Relaxed point defects in LiInSe2 (I-42d)

Each is one defect in a periodic cell, named by the atoms that it adds and removes. Nearby atoms may have rearranged, and its site needn't be the most stable one. Unless it was free, the lattice is the bulk crystal's, which may come from another functional.

In in place of one Se atom (In13Li12Se23, charge +3), relaxed in r2SCAN:
48
Lattice="2.9953 -8.9859 -5.8681 2.9953 8.9859 -5.8681 8.9859 -2.9953 5.8681" pbc="T T T"
Li 6.004 -3.074 -9.055
In 9.332 -0.417 -8.424
Se 4.448 -4.375 -7.469
Li 4.748 3.988 -7.479
Se 7.451 -1.706 -7.371
Se 4.603 1.434 -7.449
In 6.289 -5.616 -6.299
Li 9.047 -3.103 -5.818
In 6.06 -0.07 -5.849
In 12.068 -0.048 -5.769
Se 4.547 4.387 -4.599
Se 13.562 -4.478 -4.482
Se 4.438 -1.518 -4.475
Se 7.648 1.408 -4.467
Se 7.52 -4.577 -4.361
Se 10.457 -1.532 -4.404
In 3.629 -6.663 -3.54
In 6.133 2.959 -3.071
Li 9.063 -6.11 -2.998
In 11.948 -3.111 -3.002
In 5.954 -2.987 -3.006
Li 3.014 -0.021 -3.015
Li 9.036 -0.053 -2.897
Se 4.442 -4.591 -1.551
Se 4.505 1.493 -1.611
Se 10.456 -4.586 -1.508
Se 1.602 -1.465 -1.507
Se 7.422 -1.487 -1.514
Se 10.634 1.434 -1.512
Se 7.528 4.508 -1.533
Se 10.55 -10.493 -1.448
Se 7.577 -7.502 -1.433
Li 5.988 -6.041 -0.079
In 8.944 -3.02 -0.098
Li 6.033 0.118 -0.108
In 9.071 2.973 -0.087
Li 11.957 -6 -0.026
In 3.094 -2.92 0.034
Li 11.888 -0.211 0.019
Se 7.425 -4.53 1.376
Se 10.474 -1.613 1.447
Se 4.666 -1.449 1.415
Se 7.516 1.496 1.364
Se 10.638 -7.553 1.575
In 8.981 -0.036 2.83
In 8.972 -5.886 2.87
Li 6.103 -3.03 2.946
Li 8.969 -3.093 5.723

In in place of one Se atom (In13Li12Se23, charge -1), relaxed in r2SCAN:
48
Lattice="2.9953 -8.9859 -5.8681 2.9953 8.9859 -5.8681 8.9859 -2.9953 5.8681" pbc="T T T"
Li 6.145 -2.974 -8.837
Li 5.586 3.401 -8.166
Se 4.56 -4.318 -7.463
Se 7.609 -1.651 -7.233
Se 4.526 1.382 -7.226
Li 3.098 -3.003 -5.898
Li 3.032 2.964 -5.863
Li 9.071 -3.109 -5.832
In 6.11 -0.168 -5.809
In 5.752 -6.122 -5.748
In 3.582 -7.607 -4.514
Se 13.531 -4.584 -4.476
Se 4.546 4.483 -4.484
Se 7.548 -4.54 -4.415
Se 10.543 -1.552 -4.393
Se 7.585 1.468 -4.413
Se 4.479 -1.532 -4.324
In 12.058 -3.067 -2.953
In 6.104 -3.034 -2.957
Li 9.058 -0.027 -2.963
In 6.024 2.966 -2.954
In 5.732 -8.656 -2.89
Li 8.974 -6.007 -2.923
Li 3.084 0.074 -2.913
Se 10.422 -10.413 -1.681
Se 10.528 -4.553 -1.459
Se 1.541 -1.401 -1.458
Se 7.536 -1.44 -1.465
Se 4.521 1.542 -1.472
Se 10.581 1.451 -1.519
Se 7.587 4.52 -1.544
Se 7.583 -7.426 -1.351
Se 4.592 -4.477 -1.375
Li 11.392 5.586 -0.599
Li 5.928 -0.017 -0.062
In 8.967 2.908 -0.055
In 9.058 -8.997 0.017
In 9.057 -2.962 -0.023
Li 6.081 -6.001 0.056
In 3.098 -2.881 0.072
Se 7.418 1.474 1.399
Se 10.653 -7.514 1.522
Se 7.527 -4.44 1.487
Se 10.563 -1.47 1.47
Se 4.448 -1.313 1.524
Li 5.908 -2.9 2.787
In 9.078 -5.957 2.898
In 9.064 0.132 2.891

In in place of one Se atom (In13Li12Se23, charge -3), relaxed in r2SCAN:
48
Lattice="2.9953 -8.9859 -5.8681 2.9953 8.9859 -5.8681 8.9859 -2.9953 5.8681" pbc="T T T"
Li 6.225 -3.057 -8.988
Li 5.151 3.443 -7.962
Se 4.585 -4.323 -7.493
Se 7.561 -1.679 -7.288
Se 4.317 1.304 -7.014
Li 8.989 2.779 -5.956
Li 3.068 -3.055 -5.874
Li 9.026 -3.05 -5.823
In 6.08 -0.245 -5.793
In 12.077 -0.009 -5.763
In 5.839 -6.051 -5.662
Li 2.969 3.08 -5.689
Se 4.792 4.581 -4.742
Se 13.483 -4.553 -4.406
Se 7.559 1.38 -4.37
Se 7.537 -4.378 -4.34
Se 4.422 -1.578 -4.308
Se 10.537 -1.559 -4.328
In 3.788 -7.266 -4.069
In 5.892 -8.873 -3.088
In 5.972 3.016 -3.062
Li 8.854 -5.997 -2.913
In 11.992 -3.108 -2.85
Li 9.031 -0.071 -2.892
Li 2.997 0.063 -2.908
In 5.748 -3.238 -2.722
Se 4.566 -5.534 -2.07
Se 10.517 -10.477 -1.478
Se 7.468 -1.511 -1.499
Se 10.528 1.492 -1.471
Se 4.504 1.587 -1.507
Se 7.523 4.512 -1.52
Se 7.598 -7.567 -1.362
Se 10.433 -4.614 -1.407
Se 1.432 -1.32 -1.437
In 3.668 -2.792 -0.474
Li 5.954 0.004 -0.051
Li 11.776 5.914 -0.054
In 8.945 -2.977 -0.017
In 8.93 2.961 -0.013
Se 7.337 -4.489 1.381
Se 10.446 -1.47 1.486
Se 7.394 1.504 1.457
Se 10.507 -7.394 1.618
Se 4.672 -1.413 1.576
In 8.941 -5.793 2.948
Li 6.006 -2.941 2.928
In 8.996 0.114 2.977

In in place of one Se atom (In13Li12Se23, charge +2, atomic moments summing to 0.6 μB), relaxed in r2SCAN:
48
Lattice="2.9953 -8.9859 -5.8681 2.9953 8.9859 -5.8681 8.9859 -2.9953 5.8681" pbc="T T T"
Li 6.099 -3.081 -8.963
In 8.933 0.031 -8.59
Se 4.817 1.425 -7.605
Li 4.866 3.973 -7.577
Se 4.435 -4.333 -7.506
Se 7.525 -1.72 -7.306
In 5.858 -5.777 -5.938
Li 9.108 -3.131 -5.872
In 6.084 -0.133 -5.852
In 12.072 -0.075 -5.847
Li 9.02 2.904 -5.843
Se 4.518 4.347 -4.607
Se 13.596 -4.578 -4.503
Se 7.519 -4.527 -4.39
Se 10.506 -1.558 -4.425
Se 4.429 -1.507 -4.433
Se 7.54 1.419 -4.386
In 4.051 -6.618 -3.488
In 12.049 -3.093 -3.056
Li 9.054 -6.038 -2.975
In 6.03 -2.949 -2.993
Li 3.033 0.018 -2.968
Li 9.031 -0.074 -2.949
In 5.979 2.921 -2.94
Se 1.609 -1.553 -1.57
Se 10.643 1.381 -1.561
Se 7.557 4.452 -1.559
Se 10.562 -10.515 -1.52
Se 4.534 -4.592 -1.519
Se 10.535 -4.519 -1.517
Se 7.445 -1.437 -1.465
Se 7.617 -7.459 -1.395
Se 4.345 1.541 -1.432
Li 11.847 5.72 -0.324
In 8.995 -2.993 -0.095
Li 11.962 -0.255 -0.075
Li 5.917 0.068 -0.068
In 9.065 2.9 -0.115
Li 11.973 -6.001 -0.035
In 3.064 -2.92 0.091
Se 7.473 1.483 1.348
Se 7.462 -4.486 1.39
Se 10.521 -1.569 1.435
Se 10.68 -7.613 1.534
Se 4.483 -1.354 1.5
In 8.99 -5.971 2.793
In 8.998 0.009 2.816
Li 6.002 -2.958 2.902

In in place of one Se atom (In13Li12Se23, charge -2, atomic moments summing to 0.4 μB), loosely relaxed in r2SCAN:
48
Lattice="2.9953 -8.9859 -5.8681 2.9953 8.9859 -5.8681 8.9859 -2.9953 5.8681" pbc="T T T"
Li 6.114 -2.959 -8.813
Li 5.413 3.286 -8.285
Se 4.542 -4.378 -7.485
Se 7.588 -1.663 -7.213
Se 4.381 1.382 -7.036
Li 3.076 -3.04 -5.922
In 5.716 -6.225 -5.768
Li 9.062 -3.082 -5.779
In 6.104 -0.161 -5.793
Li 2.943 3.032 -5.75
Se 7.554 -4.604 -4.46
Se 13.544 -4.501 -4.423
Se 7.591 1.459 -4.384
Se 4.542 4.5 -4.44
Se 4.481 -1.591 -4.349
Se 10.538 -1.529 -4.338
In 3.661 -7.366 -4.206
In 5.771 -8.789 -3.017
In 6.046 -3.17 -2.996
Li 3.064 0.015 -2.952
Li 8.934 -6.063 -2.925
In 12.044 -3.04 -2.879
Li 9.039 -0.027 -2.902
In 6.021 2.965 -2.93
Se 10.475 -10.489 -1.544
Se 4.491 -4.627 -1.475
Se 10.483 -4.593 -1.468
Se 7.476 -1.531 -1.521
Se 4.519 1.481 -1.511
Se 10.543 1.492 -1.463
Se 7.553 4.521 -1.49
Se 7.557 -7.521 -1.391
Se 1.563 -1.43 -1.448
Li 11.762 5.805 -0.273
Li 5.936 -0.056 -0.085
Li 6.045 -6.07 -0.024
In 3.15 -2.953 0.028
In 8.985 -3.019 -0.035
In 8.976 2.966 0.032
In 9.071 -8.978 0.056
Se 7.392 -4.453 1.442
Se 7.395 1.446 1.406
Se 10.542 -7.388 1.531
Se 10.476 -1.521 1.477
Se 4.548 -1.425 1.511
In 8.986 -5.87 2.921
Li 5.953 -2.931 2.893
In 8.994 0.075 2.923

In in place of one Li atom (In13Li11Se24, charge +2), loosely relaxed in r2SCAN:
48
Lattice="2.9953 -8.9859 -5.8681 2.9953 8.9859 -5.8681 8.9859 -2.9953 5.8681" pbc="T T T"
Li 6.029 -3.022 -8.773
Li 5.93 3.037 -8.786
In 9.018 -0.096 -8.721
Se 4.479 -4.436 -7.321
Se 7.458 -1.559 -7.307
Se 4.522 1.551 -7.332
In 2.996 -8.981 -5.862
In 6.058 -5.934 -5.933
Li 8.95 -3.032 -5.851
Li 3.019 2.984 -5.874
In 5.983 0.002 -5.833
In 11.931 0.053 -5.803
In 6.042 5.922 -5.793
Se 4.486 -7.467 -4.365
Se 7.51 -4.509 -4.362
Se 13.479 -4.509 -4.378
Se 4.439 -1.499 -4.397
Se 10.428 -1.512 -4.419
Se 7.54 1.507 -4.413
Se 4.434 4.488 -4.388
Li 3.03 0.034 -2.96
In 5.995 2.976 -2.953
In 11.885 2.966 -2.996
Li 8.949 5.935 -2.972
Li 9.001 -5.99 -2.948
In 5.984 -2.966 -2.927
In 11.93 -2.912 -2.856
Li 8.965 -0.005 -2.949
Se 10.472 -10.491 -1.504
Se 7.503 -7.457 -1.493
Se 4.471 -4.523 -1.493
Se 10.484 -4.536 -1.482
Se 1.514 -1.484 -1.492
Se 7.49 -1.446 -1.469
Se 4.499 1.449 -1.47
Se 10.491 1.436 -1.466
Se 7.464 4.545 -1.474
In 8.925 2.949 -0.088
Li 5.968 -5.995 -0.042
Li 11.974 -5.956 -0.006
In 8.977 -2.994 -0.03
Li 6.01 0.011 -0.014
Se 7.423 -4.483 1.433
Se 10.55 -1.528 1.443
Se 10.523 -7.455 1.464
Se 4.547 -1.482 1.459
Se 7.466 1.497 1.477
In 9.092 0.037 2.853

One interstitial Li atom (In24Li25Se48, charge +1), relaxed in r2SCAN:
97
Lattice="-8.9859 -8.9859 -5.8681 8.9859 -8.9859 -5.8681 5.9906 -5.9906 11.7361" pbc="T T T"
Se 1.461 -16.442 -10.28
Li -0.012 -14.972 -8.804
Se -1.495 -16.421 -7.326
Se 1.491 -13.516 -7.349
Li 2.915 -15.005 -5.893
In -0.014 -11.984 -5.881
In 6.01 -11.83 -5.881
Se 4.527 -13.518 -4.46
Se 4.424 -19.518 -4.374
Se 1.53 -16.488 -4.392
Se -1.538 -13.489 -4.413
Se -4.449 -10.482 -4.412
Se 1.542 -10.506 -4.416
Se 7.55 -10.444 -4.364
Se -1.528 -7.51 -4.419
Se 4.443 -7.49 -4.405
Li -3.004 -12.008 -2.955
Li 3.015 -12.012 -2.974
In -6.036 -9.016 -2.995
In 0.018 -8.997 -2.955
Li -2.996 -5.992 -3.038
Li 2.976 -17.983 -2.928
In -0.009 -14.981 -2.935
Li 9.001 -11.976 -2.925
In 5.975 -8.953 -2.911
Li 2.994 -5.996 -2.934
In 5.984 -14.985 -2.794
Se 1.488 -19.437 -1.465
Se -4.5 -13.449 -1.477
Se 1.516 -13.448 -1.493
Se -1.467 -10.577 -1.498
Se 4.491 -10.537 -1.49
Se 10.493 -10.512 -1.461
Se -4.466 -7.498 -1.475
Se 1.5 -7.465 -1.478
Se -1.523 -4.491 -1.47
Se 4.491 -4.539 -1.473
Se 4.463 -16.539 -1.429
Se 7.503 -13.421 -1.439
Li 6 -23.945 0.005
Li 5.991 -17.992 0.013
In 2.961 -14.971 0.03
In 9.005 -14.987 0.018
Li 0.024 -12.013 -0.006
Li 5.974 -11.97 0.012
In -3.015 -9.149 -0.02
In 2.996 -9.007 -0.009
In 8.974 -8.984 0.006
Li -2.995 -5.996 -0.048
Li 0.076 -5.967 -0.016
Li 5.981 -5.992 -0.001
In 3.004 -3.005 -0.013
Se -1.538 -7.462 1.41
Se 4.524 -19.477 1.466
Se 1.436 -16.485 1.476
Se 7.438 -16.468 1.461
Se -1.459 -13.491 1.458
Se 4.52 -13.476 1.465
Se 10.524 -13.475 1.47
Se 1.446 -10.484 1.454
Se 7.441 -10.484 1.465
Se 4.525 -7.499 1.453
Se 1.467 -4.477 1.474
In 2.992 -17.977 2.93
In 8.969 -17.974 2.917
Li -0.01 -14.98 2.939
Li 5.977 -14.974 2.929
Li 11.986 -14.963 2.924
In 2.986 -11.972 2.927
In 8.977 -11.98 2.933
Li -0.022 -8.97 2.891
Li 5.984 -8.985 2.929
In 2.998 -6.001 2.924
In -2.99 -12.021 2.95
Se -1.514 -16.439 4.41
Se 4.485 -16.436 4.391
Se 10.449 -16.394 4.376
Se 1.493 -13.514 4.391
Se 7.478 -13.52 4.39
Se 13.473 -13.534 4.414
Se -1.508 -10.434 4.375
Se 4.482 -10.438 4.394
Se 1.473 -7.527 4.373
Se 7.484 -7.535 4.4
Li 2.992 -14.975 5.848
In 0.006 -11.96 5.836
In 5.975 -11.985 5.842
Li 2.984 -8.972 5.841
Li 8.961 -14.961 5.872
In 11.973 -11.983 5.867
Li 8.978 -8.993 5.866
In 5.988 -5.992 5.854
Li 2.986 -3.02 5.855
Se 1.53 -10.462 7.312
Se 7.522 -10.505 7.328
Se 4.441 -7.488 7.327
In 6.027 -8.954 8.744

Li in place of one In atom (In23Li25Se48, charge -2), relaxed in r2SCAN:
96
Lattice="-8.9859 -8.9859 -5.8681 8.9859 -8.9859 -5.8681 5.9906 -5.9906 11.7361" pbc="T T T"
Se 1.465 -16.49 -10.244
Li -0.064 -15.021 -8.769
Se -1.452 -16.431 -7.272
Se 1.497 -13.529 -7.339
Li -2.939 -15.004 -5.904
In -5.975 -11.978 -5.854
In -0.018 -12.017 -5.86
Li 2.998 -8.988 -5.871
Li 2.972 -15.041 -5.839
In 5.999 -11.95 -5.836
Li 8.982 -8.985 -5.848
Se 1.54 -16.525 -4.47
Se 4.443 -19.478 -4.407
Se -1.526 -13.486 -4.369
Se 4.452 -13.484 -4.417
Se -4.448 -10.468 -4.414
Se 1.53 -10.495 -4.411
Se 7.521 -10.465 -4.374
Se -1.532 -7.488 -4.397
Se 4.449 -7.506 -4.413
Li 2.954 -17.914 -2.98
In 0.107 -15.064 -3.029
In 5.985 -14.975 -2.936
Li -3.002 -11.984 -2.94
Li 2.995 -11.99 -2.93
Li 9.052 -11.939 -2.903
In -6.069 -9.096 -2.851
In 0.005 -8.998 -2.935
In 6.072 -8.868 -2.851
Li -3.004 -5.992 -2.932
Li 3.001 -6.001 -2.948
Se 1.49 -19.439 -1.501
Se 4.505 -16.518 -1.458
Se -4.503 -13.446 -1.461
Se 1.479 -13.442 -1.464
Se 7.481 -13.434 -1.479
Se -1.498 -10.521 -1.46
Se 4.497 -10.507 -1.508
Se -4.496 -7.464 -1.504
Se 1.499 -7.462 -1.466
Se -1.509 -4.521 -1.466
Se 4.488 -4.535 -1.468
Se 10.436 -10.523 -1.411
Li 6.002 -17.978 -0.007
In -2.967 -14.994 -0.044
In 2.986 -14.97 -0.023
In 8.992 -14.943 0.002
Li 0.003 -11.988 0.003
Li 11.912 -11.96 -0.04
Li 6.01 -11.922 0.028
In -3.029 -8.977 -0.013
In 3.033 -9 -0.012
Li 8.983 -8.99 -0.002
Li -0.012 -6.002 -0.01
Se 4.53 -19.468 1.438
Se 7.444 -10.444 1.405
Se 1.452 -4.508 1.444
Se 1.466 -16.483 1.462
Se 7.456 -16.472 1.457
Se -1.463 -13.49 1.465
Se 4.531 -13.488 1.456
Se 10.504 -13.478 1.496
Se 1.468 -10.476 1.464
Se -1.469 -7.502 1.462
Se 4.539 -7.492 1.474
In 8.882 -11.898 2.847
In 3.001 -17.991 2.925
In 8.976 -17.977 2.939
Li 0 -14.987 2.929
Li 5.998 -14.973 2.936
Li 11.975 -14.969 2.928
In -3.012 -11.992 2.924
In 3.005 -11.985 2.922
Li 6.029 -9.062 2.9
Li -0.003 -8.991 2.934
In 2.994 -5.992 2.921
Se 4.501 -16.451 4.391
Se -1.5 -16.44 4.405
Se 10.484 -16.438 4.393
Se 1.504 -13.521 4.39
Se 7.502 -13.526 4.405
Se 13.474 -13.52 4.409
Se -1.492 -10.466 4.395
Se 4.47 -10.449 4.42
Se 1.487 -7.519 4.398
Se 7.506 -7.531 4.367
In 5.999 -12 5.845
Li 8.99 -8.993 5.84
Li 3.003 -14.982 5.861
In -0.016 -12.018 5.884
In 11.936 -11.977 5.857
Li 2.979 -8.978 5.874
Se 1.525 -10.488 7.327
Se 7.518 -10.487 7.328
Se 4.461 -7.48 7.326
In 5.988 -8.986 8.799
